Relaxed surfaces of MgB2O4 (Pccn)

Miller indices refer to the conventional cell with roughly a = 7.8 Å, b = 13.1 Å, c = 4.9 Å. A slab's termination, or an adsorbate's site, needn't be the most stable one. Unless it was free, the lattice is the bulk crystal's, which may come from another functional.

A (010) slab (16 B, 8 Mg and 32 O atoms), relaxed in r2SCAN:
56
Lattice="4.9625 0 0 0 7.7063 0 0 0 26.0675" pbc="T T F"
O 1.853 4.972 7.271
O 4.334 6.588 7.271
B 4.64 0.087 7.794
B 2.159 3.766 7.794
Mg 4.884 4.756 7.89
Mg 2.403 6.803 7.89
O 3.572 0.939 7.982
O 1.091 2.915 7.982
O 0.925 0.482 8.231
O 3.406 3.372 8.231
B 1.046 1.823 8.965
B 3.527 2.03 8.965
O 0.207 5.659 9.693
O 2.689 5.9 9.693
O 2.285 1.797 9.769
O 4.766 2.056 9.769
B 1.444 5.668 10.474
B 3.925 5.892 10.474
O 1.555 4.35 11.182
O 4.037 7.21 11.182
O 3.886 4.814 11.466
O 1.405 6.746 11.466
B 2.796 4.018 11.633
B 0.315 7.541 11.633
Mg 2.6 0.913 11.708
Mg 0.119 2.94 11.708
O 0.564 1.004 12.258
O 3.045 2.849 12.258
O 3.045 1.004 13.81
O 0.564 2.849 13.81
Mg 0.119 0.913 14.359
Mg 2.6 2.94 14.359
B 0.315 4.018 14.435
B 2.796 7.541 14.435
O 1.405 4.814 14.602
O 3.886 6.746 14.602
O 4.037 4.35 14.886
O 1.555 7.21 14.886
B 3.925 5.668 15.593
B 1.444 5.892 15.593
O 4.766 1.797 16.299
O 2.285 2.056 16.299
O 2.689 5.659 16.375
O 0.207 5.9 16.375
B 3.527 1.823 17.103
B 1.046 2.03 17.103
O 3.406 0.482 17.836
O 0.925 3.372 17.836
O 1.091 0.939 18.086
O 3.572 2.915 18.086
Mg 2.403 4.756 18.177
Mg 4.884 6.803 18.177
B 2.159 0.087 18.274
B 4.64 3.766 18.274
O 4.334 4.972 18.796
O 1.853 6.588 18.796
